Relaxed surfaces of C3Ti4Ag9 (R-3m)

Miller indices refer to the conventional cell with roughly a = 3.0 Å, c = 90.9 Å. A slab's termination, or an adsorbate's site, needn't be the most stable one. Unless it was free, the lattice is the bulk crystal's, which may come from another functional.

A (0001) slab (9 Ag, 3 C and 4 Ti atoms), relaxed in r2SCAN with the first 11 atoms held:
16
Lattice="3.0269 0 0 -1.5134 2.6213 0 0 0 42.6526" pbc="T T F"
Ag 1.513 0.874 11.909
Ag 0 0 14.184
Ag 0 1.748 16.459
Ag 1.513 0.874 18.738
Ag 0 0 21.018
Ag 0 1.748 23.329
Ti 1.513 0.874 25.695
C 0 1.748 26.748
Ti 0 0 28.114
C 1.513 0.874 29.316
Ti 0 1.748 30.518
Ag 0 0 7.393
Ag 0 1.748 9.648
C 0 0 31.883
Ti 1.513 0.874 32.934
Ag 0 0 35.227

A (0001) slab (9 Ag, 3 C and 4 Ti atoms), relaxed in r2SCAN with the first 12 atoms held:
16
Lattice="3.0269 0 0 -1.5134 2.6213 0 0 0 42.6832" pbc="T T F"
Ag 1.513 0.874 11.904
Ag 0 0 14.179
Ag 0 1.748 16.457
Ag 1.513 0.874 18.738
Ag 0 0 21.049
Ti 0 1.748 23.414
C 0 0 24.468
Ti 1.513 0.874 25.834
C 0 1.748 27.036
Ti 0 0 28.237
C 1.513 0.874 29.603
Ti 0 1.748 30.657
Ag 0 0 7.391
Ag 0 1.748 9.642
Ag 1.513 0.874 33.006
Ag 0 0 35.293
